Relaxed point defects in BaNi2Al9 (P6/mmm)

Each is one defect in a periodic cell, named by the atoms that it adds and removes. Nearby atoms may have rearranged, and its site needn't be the most stable one. Unless it was free, the lattice is the bulk crystal's, which may come from another functional.

One interstitial H atom (Al18Ba2HNi4), relaxed in r2SCAN with the lattice free:
25
Lattice="-3.9409 -6.9343 0 -7.8817 0 0 0 0 -7.9024" pbc="T T T"
Ba -7.869 0 -7.889
Al -6.496 -5.447 -5.929
Al -9.283 -5.293 -5.929
Al -3.957 -3.976 -5.929
Al -7.898 -2.958 -5.929
Al -5.342 -1.641 -5.929
Al -2.555 -1.487 -5.929
H -6.127 0 -5.929
Ni -7.929 -4.646 -3.955
Ni -3.989 -2.287 -3.955
Ba -7.869 0 -3.969
Al -5.945 -3.483 -3.939
Al -2.004 -3.451 -3.939
Al -3.837 0 -3.929
Al -9.302 -5.452 -1.978
Al -6.486 -5.433 -1.978
Al -3.974 -3.945 -1.978
Al -7.915 -2.989 -1.978
Al -5.362 -1.482 -1.978
Al -2.545 -1.501 -1.978
Ni -7.929 -4.646 0
Al -5.945 -3.483 -0.017
Al -2.004 -3.451 -0.017
Ni -3.989 -2.287 0
Al -3.837 0 -0.026
